Relaxed structures from a DFT study of an O vacancy near the interface of amorphous HfO2 on amorphous InGaZn4O7

They can include metastable forms and reference structures, such as a clean host or a free molecule. Learned potentials proposed many of the starting structures, and made any amorphous part.

A reaction's end (Ga11H2Hf40In11O156Zn44), relaxed in r2SCAN:
264
Lattice="11 0 0 0 11 0 0 0 26.5684" pbc="T T T"
O 4.326 8.713 0.258
O 10.959 7.042 0.448
O 3.028 6.504 0.665
In 1.51 2.511 0.843
O 6.83 8.923 0.794
O 9.733 9.49 0.873
O 1.855 10.266 0.891
Zn -0.001 10.931 0.918
Zn 7.478 7.079 1.13
Zn 2.247 8.371 1.087
Zn 5.971 1.799 1.398
O 6.18 5.609 1.364
O 1.357 4.478 1.458
O 5.233 10.977 1.496
In 7.969 10.467 1.583
Zn 3.337 0.013 1.963
O 10.869 1.608 2.017
Zn 4.463 6.295 2.042
Zn 10.436 7.996 2.169
O 7.823 1.399 2.328
Zn 5.469 9.044 2.274
H 1.221 8.104 2.379
O 2.655 1.799 2.451
O 5.435 3.218 2.582
O 8.894 4.1 2.694
Zn 6.915 4.4 2.708
O 8.658 7.236 2.734
Ga 9.303 2.341 2.796
H 4.838 7.712 2.938
Zn 1.572 5.197 3.167
O 7.042 9.841 3.497
Zn 1.024 1.803 3.705
In 3.763 3.172 3.698
O 3.507 5.536 3.654
O 3.967 10.392 3.815
O 0.206 6.251 4.005
O 10.32 9.121 4.016
In 9.075 5.66 4.145
Zn 5.752 0.102 4.288
O 1.781 3.502 4.405
Zn 8.253 8.609 4.355
O 9.999 1.832 4.519
O 7.091 4.821 4.646
O 2.285 8.209 4.726
Ga 0.46 7.882 4.822
Zn 10.181 10.901 4.757
O 5.005 1.951 4.991
O 1.349 0.259 5.073
Ga 3.449 6.749 5.09
Ga 2.809 9.959 5.127
Zn 6.338 3.275 5.437
O 8.271 7.16 5.648
Zn 0.919 4.63 5.811
O 5.032 7.292 5.798
O 9.939 4.862 5.96
Zn 9.537 2.967 6.133
Zn 6.541 6.076 6.104
O 8.936 10.373 6.137
O 6.039 10.775 6.303
O 2.351 5.91 6.416
Ga 1.227 1.308 6.628
O 0.107 7.853 6.639
Zn 4.68 1.195 6.749
O 7.742 2.355 6.729
Zn 5.385 8.942 6.762
Ga 7.68 0.438 6.928
O 0.462 2.936 6.904
O 5.343 4.422 6.872
O 3.43 9.632 6.853
In 9.438 6.534 7.337
O 2.868 1.169 7.445
Zn 10.21 9.516 7.387
Zn 3.732 5.124 7.634
O 0.174 0.231 7.705
Zn 1.774 7.406 7.811
O 7.623 5.48 7.981
In 6.607 3.579 8.394
O 6.346 8.289 8.364
O 5.257 1.947 8.483
Ga 2.681 10.419 8.45
O 7.687 0.212 8.745
Zn 0.65 3.859 8.678
O 10.808 5.623 8.719
O 9.41 8.351 8.775
O 3.447 6.83 8.893
O 1.488 9.038 8.864
O 2.604 4.085 8.961
Zn 3.337 2.29 9.205
Ga 0.257 0.902 9.43
Zn 4.62 8.301 9.459
Zn 5.752 0.489 9.63
In 6.737 6.411 9.621
O 4.203 10.2 9.601
O 2.05 0.714 9.847
O 10.691 2.578 9.787
In 7.711 9.299 9.812
O 5.337 4.851 10.013
Zn 8.277 1.317 10.423
O 7.388 3.093 10.393
In 10.965 8.944 10.355
O 10.102 10.876 10.38
In 3.298 5.462 10.518
Ga 10.318 5.905 10.458
O 8.461 6.1 10.862
O 6.05 7.952 10.866
O 4.094 2.064 11.036
O 0.564 7.098 11.089
O 6.922 10.955 11.107
Zn 5.595 3.317 11.36
O 8.955 8.85 11.512
In 3.333 10.951 11.53
Zn 8.438 4.244 11.629
O 10.438 4.533 11.706
Zn 10.789 2.608 11.754
O 1.581 9.766 11.933
O 2.281 4.564 12.117
O 3.724 6.865 12.127
Zn 2.082 7.934 12.206
O 9.094 1.595 12.292
Zn 9.405 10.621 12.254
Zn 2.766 2.634 12.404
Zn 8.323 7.362 12.555
Ga 5.181 7.928 12.596
O 4.721 9.717 12.585
O 1.029 1.804 12.961
Zn 6.38 10.772 12.956
Zn 0.553 5.444 13.085
O 5.154 4 13.153
O 6.571 7.013 13.427
O 3.733 0.922 13.454
O 8.19 4.099 13.552
Zn 3.494 5.1 13.633
Zn 1.052 10.848 13.696
O 6.558 1.61 13.783
O 1.4 7.104 13.805
Ga 8.291 2.27 13.873
O 9.58 6.648 13.879
O 10.215 9.962 13.877
Zn 6.492 5.071 13.981
O 7.175 9.582 14.289
O 2.964 3.183 14.401
Zn 10.761 8.118 14.354
O 10.934 4.256 14.636
Zn 4.088 10.251 14.608
Hf 4.821 2.226 14.681
O 4.536 8.199 14.73
O 2.198 9.704 14.879
Hf 1.14 2.679 14.978
O 9.344 1.524 15.186
Hf 9.293 5.253 15.356
O 3.127 5.745 15.437
Hf 2.597 7.703 15.449
Hf 8.756 10.321 15.376
Hf 6.52 7.84 15.547
O 1.008 0.841 15.589
O 7.278 5.886 15.614
O 4.772 0.683 16.022
O 5.117 3.761 16.03
O 8.487 8.34 16.118
O 8.213 3.747 16.226
O 0.666 7.942 16.181
O 7.54 0.471 16.527
O 10.269 9.997 16.619
O 1.833 3.304 16.801
Hf 1.332 10.28 16.872
O 5.399 6.585 17.025
O 5.893 9.111 17.023
Hf 3.396 4.615 17.116
O 9.839 6.032 17.127
Hf 8.739 2.059 17.237
O 2.922 8.792 17.2
Hf 6.616 4.72 17.38
Hf 10.115 8.043 17.483
Hf 5.861 0.077 17.669
O 1.969 0.704 18.083
O 10.261 3.517 18.073
Hf 4.481 7.931 18.214
O 10.186 1.035 18.289
O 7.263 2.885 18.341
O 2.979 6.232 18.275
Hf 0.927 2.309 18.518
O 4.899 4.274 18.493
O 7.699 5.812 18.729
O 0.333 9.427 18.664
O 8.757 8.695 18.917
O 7.531 0.329 18.99
O 4.744 9.895 18.975
O 5.097 1.508 19.207
O 2.339 3.815 19.201
Hf 9.576 5.119 19.178
O 0.31 6.885 19.312
Hf 9.39 10.623 19.579
O 5.666 7.44 19.843
Hf 4.198 3.243 20.091
Hf 1.874 5.702 20.055
Hf 7.228 2.013 20.325
Hf 7.682 7.727 20.314
O 8.667 3.668 20.39
Hf 1.088 8.79 20.377
O 0.674 2.01 20.524
O 2.811 7.61 20.536
O 2.411 10.326 20.596
Hf 4.366 10.995 20.558
O 10.987 4.696 20.714
O 9.011 1.154 20.841
O 9.016 6.438 20.913
O 5.914 3.454 21.09
O 10.903 10.373 21.076
O 3.355 1.686 21.218
O 3.598 5.04 21.161
O 8.369 9.543 21.293
O 6.191 0.527 21.416
Hf 10.055 2.766 21.548
Hf 4.694 7.424 21.675
Hf 1.606 0.72 21.888
O 4.73 9.48 21.891
O 10.973 8.043 22.071
O 6.719 8.003 22.173
O 1.449 6.024 22.278
Hf 10.267 5.928 22.439
O 7.837 2.548 22.659
O 5.691 5.916 22.689
Hf 6.598 10.072 22.728
O 10.844 1.208 22.936
Hf 9.898 9.907 22.871
O 1.779 3.35 22.967
Hf 6.563 4.105 22.954
Hf 3.013 4.762 23.124
O 1.667 9.781 23.087
O 10.31 3.985 23.174
O 8.264 5.522 23.384
O 3.576 7.412 23.376
Hf 1.546 7.775 23.5
O 4.647 3.512 23.607
O 8.292 10.927 23.561
O 2.328 1.068 23.845
O 8.795 8.325 23.811
Hf 7.104 7.081 24.105
O 5.755 0.595 24.205
O 10.945 6.741 24.406
Hf 0.548 2.541 24.457
O 5.958 8.858 24.519
Hf 7.752 1.56 24.64
Hf 4.061 1.957 24.842
O 2.511 5.772 24.834
O 10.776 9.696 24.766
Zn 9.13 4.208 24.877
O 7.172 3.64 24.959
O 9.526 2.174 25.067
Hf 1.841 10.507 25.145
O 5.601 6.155 25.303
O 2.107 8.423 25.376
Hf 3.972 7.271 25.497
O 2.434 3.01 25.606
Hf 9.845 8.082 25.627
O 3.728 0.099 25.726
O 10.982 4.154 25.711
O 8.222 6.919 25.887
O 0.728 1.044 25.974
Hf 5.587 10.222 26.03
O 7.299 0.422 26.315
Zn 5.91 4.449 26.304
O 5.146 2.627 26.37
Hf 1.157 5.605 26.365

A reaction's end (Ga11H2Hf40In11O156Zn44), relaxed in HSE06:
264
Lattice="11 0 0 0 11 0 0 0 26.5684" pbc="T T T"
O 2.996 6.521 0.571
O 10.975 7.17 0.582
In 1.522 2.587 0.802
O 6.781 8.977 0.783
Zn 2.691 8.503 0.871
O 9.673 9.547 0.93
Zn 0.008 10.94 0.941
O 1.845 10.192 1.004
Zn 7.302 7.115 1.085
O 6.102 5.598 1.35
Zn 5.923 1.794 1.395
O 1.324 4.537 1.411
O 5.211 10.957 1.484
In 7.878 10.5 1.599
Zn 3.339 0.071 2.003
O 10.879 1.657 1.995
Zn 4.506 6.61 2.15
H 1.409 7.756 2.213
Zn 10.093 7.991 2.184
O 7.822 1.406 2.346
O 2.644 1.873 2.412
Zn 5.417 8.924 2.397
O 5.479 3.171 2.656
O 8.874 4.117 2.693
Zn 6.884 4.447 2.699
H 1.86 8.071 2.734
Ga 9.297 2.362 2.766
O 8.425 7.211 2.788
Zn 1.523 5.213 3.15
O 6.967 9.855 3.525
O 3.468 5.583 3.623
Zn 1.013 1.835 3.684
In 3.754 3.233 3.663
O 0.111 6.386 3.807
O 10.305 9.117 3.938
O 3.89 10.483 3.884
In 9.04 5.659 4.14
Zn 5.688 0.133 4.307
O 1.766 3.546 4.373
Zn 8.116 8.588 4.383
O 9.987 1.847 4.493
O 7.084 4.832 4.655
O 2.21 8.239 4.705
Zn 10.131 10.903 4.713
Ga 0.379 7.887 4.832
O 4.941 2.01 5.016
Ga 3.433 6.792 5.045
O 1.284 0.271 5.078
Ga 2.743 9.979 5.162
Zn 6.314 3.29 5.43
O 8.264 7.157 5.674
O 5.009 7.32 5.778
Zn 0.966 4.598 5.851
O 9.989 4.893 5.908
Zn 9.53 2.991 6.094
Zn 6.51 6.085 6.097
O 8.9 10.391 6.111
O 5.99 10.803 6.325
O 2.347 5.954 6.391
Ga 1.181 1.291 6.643
O 0.072 7.867 6.638
O 7.734 2.369 6.724
Zn 4.647 1.252 6.755
Zn 5.343 8.957 6.777
Ga 7.648 0.455 6.92
O 0.456 2.936 6.91
O 5.335 4.452 6.893
O 3.338 9.555 6.878
In 9.427 6.52 7.338
O 2.833 1.127 7.435
Zn 10.145 9.531 7.38
Zn 3.717 5.169 7.636
O 0.126 0.236 7.722
Zn 1.834 7.507 7.753
O 7.617 5.482 7.998
In 6.591 3.595 8.392
O 6.318 8.295 8.374
O 5.233 1.975 8.492
Ga 2.662 10.426 8.474
O 7.666 0.208 8.733
Zn 0.629 3.852 8.705
O 10.727 5.58 8.726
O 9.372 8.359 8.769
O 3.439 6.845 8.894
O 1.457 9.061 8.883
O 2.591 4.101 8.963
Zn 3.316 2.302 9.216
Ga 0.249 0.889 9.448
Zn 4.613 8.308 9.495
Zn 5.738 0.495 9.614
In 6.729 6.418 9.621
O 4.185 10.21 9.611
O 2.042 0.731 9.849
O 10.686 2.561 9.806
In 7.681 9.307 9.815
O 5.33 4.871 10.023
In 10.91 8.937 10.325
Zn 8.264 1.317 10.429
O 7.366 3.091 10.382
O 10.094 10.871 10.395
In 3.301 5.478 10.515
Ga 10.285 5.904 10.459
O 8.435 6.092 10.865
O 6.067 7.958 10.869
O 4.075 2.065 11.045
O 0.515 7.115 11.07
O 6.912 10.963 11.096
Zn 5.572 3.322 11.356
O 8.934 8.855 11.498
In 3.329 10.961 11.544
Zn 8.431 4.232 11.616
O 10.429 4.532 11.696
Zn 10.766 2.601 11.771
O 1.582 9.8 11.939
O 3.709 6.936 12.049
O 2.298 4.589 12.118
Zn 2.046 7.953 12.169
O 9.076 1.589 12.305
Zn 9.402 10.608 12.269
Zn 2.756 2.646 12.412
Zn 8.307 7.364 12.539
Ga 5.166 7.949 12.593
O 4.728 9.739 12.581
O 1.025 1.813 12.971
Zn 6.38 10.789 12.957
Zn 0.54 5.446 13.077
O 5.142 4.008 13.159
O 6.556 7.033 13.422
O 3.74 0.933 13.462
O 8.173 4.089 13.539
Zn 3.471 5.067 13.67
Zn 1.042 10.849 13.701
O 6.546 1.62 13.795
O 1.4 7.112 13.778
Ga 8.277 2.264 13.885
O 9.573 6.64 13.853
O 10.204 9.96 13.9
Zn 6.485 5.087 13.963
O 7.193 9.608 14.301
O 2.953 3.178 14.407
Zn 10.745 8.104 14.355
O 10.926 4.242 14.617
Zn 4.081 10.265 14.613
Hf 4.814 2.238 14.692
O 4.535 8.205 14.707
O 2.194 9.719 14.883
Hf 1.127 2.67 14.985
O 9.328 1.531 15.202
Hf 9.268 5.234 15.313
Hf 2.593 7.713 15.411
Hf 8.771 10.311 15.421
O 3.105 5.754 15.458
Hf 6.538 7.859 15.531
O 0.983 0.84 15.607
O 7.267 5.894 15.594
O 4.775 0.699 16.029
O 5.098 3.779 16.046
O 8.495 8.335 16.115
O 8.177 3.747 16.211
O 0.668 7.935 16.157
O 7.55 0.471 16.558
O 10.277 9.971 16.677
O 1.829 3.298 16.795
Hf 1.332 10.258 16.873
O 5.415 6.604 17.009
O 5.896 9.127 17.015
Hf 3.374 4.631 17.143
O 9.801 6.006 17.066
Hf 8.734 2.081 17.245
O 2.939 8.781 17.16
Hf 6.609 4.744 17.367
Hf 10.155 7.986 17.502
Hf 5.856 0.095 17.674
O 10.253 3.504 18.048
O 1.951 0.68 18.095
Hf 4.5 7.958 18.174
O 10.168 1.027 18.298
O 7.265 2.92 18.345
O 2.983 6.255 18.317
Hf 0.914 2.293 18.5
O 4.9 4.311 18.491
O 7.711 5.872 18.731
O 0.454 9.301 18.66
O 8.794 8.696 18.916
O 7.507 0.351 19.014
O 4.729 9.916 18.977
O 5.1 1.526 19.2
O 2.333 3.831 19.16
Hf 9.598 5.124 19.155
O 0.202 6.707 19.179
Hf 9.343 10.64 19.601
O 5.634 7.439 19.822
Hf 1.827 5.701 20.046
Hf 4.199 3.267 20.076
Hf 7.681 7.669 20.239
Hf 7.226 2.057 20.336
O 8.672 3.677 20.389
Hf 1.138 8.897 20.445
O 0.646 2.025 20.5
Hf 4.399 0.031 20.574
O 2.735 7.583 20.634
O 10.964 4.685 20.732
O 2.442 10.383 20.699
O 8.994 1.181 20.851
O 9.006 6.418 20.914
O 5.899 3.481 21.096
O 10.887 10.409 21.056
O 3.373 1.729 21.192
O 3.505 4.953 21.2
O 8.376 9.555 21.276
O 6.192 0.573 21.431
Hf 10.045 2.79 21.554
Hf 4.718 7.433 21.67
Hf 1.608 0.841 21.911
O 4.801 9.476 21.858
O 10.997 7.993 22.033
O 6.773 7.971 22.11
O 1.399 5.94 22.318
Hf 10.219 5.936 22.451
O 5.707 5.936 22.644
Hf 6.72 10.032 22.624
O 7.816 2.591 22.663
O 1.641 3.123 22.837
Hf 9.991 9.929 22.908
O 10.822 1.185 22.97
Hf 6.504 4.122 22.982
Hf 2.844 4.572 23.096
O 1.46 9.763 23.087
O 10.283 3.995 23.194
O 8.271 5.531 23.417
O 3.593 7.471 23.366
Hf 1.556 7.72 23.471
O 8.332 10.936 23.544
O 4.576 3.518 23.598
O 2.428 0.962 23.817
O 8.913 8.308 23.778
Hf 7.168 7.139 24.09
O 5.738 0.701 24.253
O 6.206 8.988 24.418
Hf 0.454 2.544 24.503
O 10.974 6.779 24.492
Hf 7.739 1.553 24.615
O 2.447 5.73 24.747
Hf 4.075 1.922 24.859
Zn 9.085 4.223 24.897
O 10.724 9.807 24.877
O 7.125 3.616 24.966
O 9.499 2.203 25.125
Hf 1.828 10.493 25.12
O 5.68 6.146 25.232
O 2.075 8.416 25.326
Hf 3.968 7.096 25.383
O 2.365 3.031 25.482
O 10.956 4.213 25.713
Hf 9.865 8.151 25.669
O 3.7 0.106 25.787
O 8.231 7.017 25.905
O 0.772 1.048 26.002
Hf 5.61 10.242 25.986
O 7.297 0.476 26.317
Zn 5.882 4.439 26.329
Hf 1.109 5.715 26.348
O 5.033 2.675 26.426
O 4.409 8.661 26.454

A reaction's end (Ga11H2Hf40In11O156Zn44), relaxed in HSE06:
264
Lattice="11 0 0 0 11 0 0 0 26.5684" pbc="T T T"
O 4.391 8.722 0.166
O 0.015 7.105 0.424
O 2.986 6.558 0.668
In 1.515 2.529 0.829
O 6.854 8.939 0.776
O 9.722 9.515 0.879
O 1.838 10.213 0.877
Zn 10.997 10.954 0.902
Zn 7.464 7.081 1.105
Zn 2.027 8.302 1.074
Zn 5.954 1.807 1.376
O 1.348 4.492 1.422
O 6.157 5.622 1.357
O 5.227 10.979 1.469
In 7.954 10.491 1.565
Zn 3.325 10.992 1.934
O 10.869 1.632 2.002
Zn 4.444 6.323 2.037
Zn 10.367 8.034 2.17
Zn 5.478 9.061 2.223
O 7.829 1.409 2.302
O 2.647 1.791 2.417
H 1.119 8.083 2.477
O 5.422 3.213 2.579
O 8.875 4.105 2.704
Zn 6.889 4.413 2.706
O 8.648 7.21 2.733
Ga 9.299 2.352 2.781
H 4.779 7.769 2.912
Zn 1.574 5.204 3.135
O 7.037 9.848 3.481
O 3.494 5.561 3.641
Zn 1.017 1.808 3.691
In 3.753 3.147 3.677
O 3.934 10.418 3.818
O 10.284 9.115 4.048
O 0.215 6.2 4.073
In 9.06 5.648 4.156
Zn 5.727 0.081 4.295
Zn 8.232 8.593 4.336
O 1.79 3.505 4.372
O 9.986 1.838 4.499
O 7.07 4.831 4.639
O 2.258 8.221 4.733
Ga 0.438 7.869 4.822
Zn 10.16 10.909 4.769
O 4.986 1.976 4.994
O 1.334 0.276 5.073
Ga 3.429 6.761 5.08
Ga 2.785 9.968 5.126
Zn 6.323 3.292 5.456
O 8.259 7.155 5.647
Zn 0.895 4.654 5.766
O 5.013 7.309 5.779
O 9.902 4.857 5.969
Zn 9.53 2.959 6.126
Zn 6.52 6.089 6.091
O 8.927 10.413 6.16
O 6.022 10.788 6.303
O 2.348 5.919 6.408
Ga 1.222 1.317 6.63
O 0.084 7.85 6.641
Zn 4.668 1.218 6.748
O 7.728 2.365 6.739
Zn 5.359 8.949 6.771
Ga 7.655 0.455 6.938
O 0.465 2.948 6.882
O 5.341 4.443 6.891
O 3.405 9.643 6.851
In 9.42 6.529 7.334
O 2.859 1.171 7.446
Zn 10.191 9.521 7.382
Zn 3.714 5.138 7.638
O 0.183 0.234 7.707
Zn 1.768 7.424 7.801
O 7.613 5.493 8.004
In 6.593 3.599 8.401
O 6.323 8.297 8.378
O 5.253 1.967 8.484
Ga 2.665 10.428 8.454
O 7.662 0.212 8.749
Zn 0.64 3.87 8.665
O 10.771 5.621 8.722
O 9.385 8.361 8.771
O 3.43 6.838 8.903
O 1.473 9.048 8.867
O 2.598 4.096 8.972
Zn 3.328 2.298 9.208
Ga 0.26 0.902 9.43
Zn 4.607 8.306 9.48
Zn 5.733 0.49 9.621
In 6.73 6.421 9.63
O 4.184 10.207 9.606
O 2.048 0.72 9.846
O 10.705 2.577 9.782
In 7.691 9.307 9.81
O 5.331 4.872 10.024
In 10.933 8.948 10.327
Zn 8.248 1.327 10.428
O 7.372 3.107 10.389
O 10.107 10.877 10.375
In 3.3 5.473 10.52
Ga 10.296 5.917 10.455
O 8.445 6.105 10.866
O 6.053 7.956 10.868
O 4.082 2.066 11.04
O 0.521 7.126 11.084
O 6.91 10.962 11.102
Zn 5.576 3.327 11.36
O 8.935 8.861 11.494
In 3.324 10.96 11.534
Zn 8.436 4.252 11.625
Zn 10.779 2.617 11.746
O 10.432 4.546 11.696
O 1.581 9.796 11.941
O 2.29 4.588 12.12
O 3.709 6.909 12.087
Zn 2.054 7.952 12.189
Zn 9.402 10.623 12.241
O 9.083 1.607 12.285
Zn 2.762 2.652 12.408
Zn 8.312 7.374 12.55
Ga 5.167 7.944 12.589
O 4.711 9.73 12.583
O 1.024 1.832 12.964
Zn 6.362 10.79 12.95
Zn 0.533 5.461 13.087
O 5.148 4.016 13.159
O 6.552 7.033 13.429
O 3.74 0.936 13.452
O 8.183 4.107 13.55
Zn 3.482 5.096 13.651
Zn 1.04 10.863 13.697
O 6.551 1.626 13.78
O 1.392 7.124 13.798
Ga 8.28 2.281 13.863
O 9.57 6.658 13.879
O 10.197 9.978 13.873
Zn 6.495 5.086 13.979
O 7.169 9.604 14.288
O 2.961 3.189 14.408
Zn 10.749 8.132 14.352
O 10.925 4.27 14.64
Zn 4.074 10.267 14.613
Hf 4.817 2.24 14.681
O 4.521 8.211 14.729
O 2.187 9.726 14.892
Hf 1.132 2.693 14.976
O 9.317 1.541 15.184
Hf 9.285 5.269 15.362
O 3.108 5.763 15.448
Hf 2.583 7.72 15.441
Hf 8.745 10.341 15.376
Hf 6.514 7.859 15.536
O 0.986 0.861 15.587
O 7.277 5.906 15.612
O 4.773 0.702 16.021
O 5.111 3.782 16.032
O 8.483 8.358 16.108
O 8.203 3.772 16.233
O 0.655 7.961 16.175
O 7.535 0.487 16.533
O 10.259 10.011 16.611
O 1.823 3.319 16.796
Hf 1.318 10.294 16.867
O 5.404 6.601 17.017
O 5.886 9.126 17.011
Hf 3.386 4.627 17.123
O 9.833 6.05 17.135
Hf 8.732 2.079 17.235
O 2.911 8.794 17.197
Hf 6.605 4.737 17.376
Hf 10.103 8.065 17.473
Hf 5.857 0.093 17.666
O 1.957 0.717 18.071
O 10.255 3.525 18.059
Hf 4.487 7.95 18.195
O 10.173 1.052 18.284
O 7.258 2.903 18.338
O 2.988 6.245 18.287
Hf 0.92 2.32 18.506
O 4.894 4.283 18.488
O 7.69 5.838 18.739
O 0.318 9.444 18.651
O 8.751 8.707 18.909
O 7.527 0.345 18.988
O 4.744 9.906 18.966
O 5.093 1.513 19.201
O 2.344 3.825 19.18
Hf 9.562 5.116 19.178
O 0.34 6.919 19.326
Hf 9.383 10.635 19.573
O 5.651 7.451 19.834
Hf 4.193 3.247 20.082
Hf 1.879 5.715 20.052
Hf 7.224 2.021 20.321
Hf 7.677 7.71 20.282
O 8.67 3.671 20.379
Hf 1.083 8.795 20.36
O 0.673 2.017 20.512
Hf 4.369 0 20.553
O 2.798 7.61 20.573
O 2.415 10.328 20.603
O 10.986 4.707 20.692
O 9.009 1.165 20.832
O 9.027 6.443 20.894
O 5.909 3.461 21.079
O 10.9 10.375 21.061
O 3.355 1.688 21.203
O 3.583 5.023 21.161
O 8.369 9.55 21.282
O 6.186 0.539 21.404
Hf 10.058 2.768 21.536
Hf 4.698 7.437 21.672
Hf 1.606 0.731 21.877
O 4.752 9.483 21.879
O 6.735 7.993 22.14
O 10.985 8.044 22.057
O 1.444 6.013 22.281
Hf 10.267 5.935 22.426
O 7.828 2.558 22.642
O 5.693 5.928 22.684
Hf 6.639 10.06 22.683
O 10.847 1.215 22.92
O 1.763 3.33 22.95
Hf 6.552 4.114 22.939
Hf 9.915 9.908 22.861
Hf 2.991 4.743 23.115
O 1.634 9.791 23.084
O 10.309 3.994 23.151
O 8.264 5.529 23.367
O 3.585 7.424 23.38
Hf 1.558 7.777 23.473
O 8.303 10.928 23.546
O 4.635 3.523 23.595
O 2.33 1.063 23.835
O 8.827 8.318 23.784
Hf 7.112 7.095 24.09
O 5.754 0.636 24.2
Hf 0.539 2.537 24.45
O 10.959 6.752 24.397
O 6.056 8.915 24.463
Hf 7.748 1.562 24.612
Hf 4.062 1.959 24.83
Zn 9.116 4.204 24.846
O 2.511 5.759 24.827
O 10.767 9.722 24.773
O 7.16 3.641 24.936
O 9.523 2.179 25.046
Hf 1.847 10.506 25.135
O 5.608 6.193 25.29
O 2.104 8.427 25.344
Hf 3.949 7.272 25.501
O 2.416 3.019 25.585
Hf 9.852 8.1 25.604
O 3.727 0.111 25.718
O 10.959 4.163 25.689
O 8.24 6.932 25.871
O 0.745 1.051 25.975
Hf 5.603 10.235 25.99
O 7.302 0.443 26.299
Zn 5.897 4.47 26.276
Hf 1.137 5.603 26.32
O 5.121 2.657 26.361
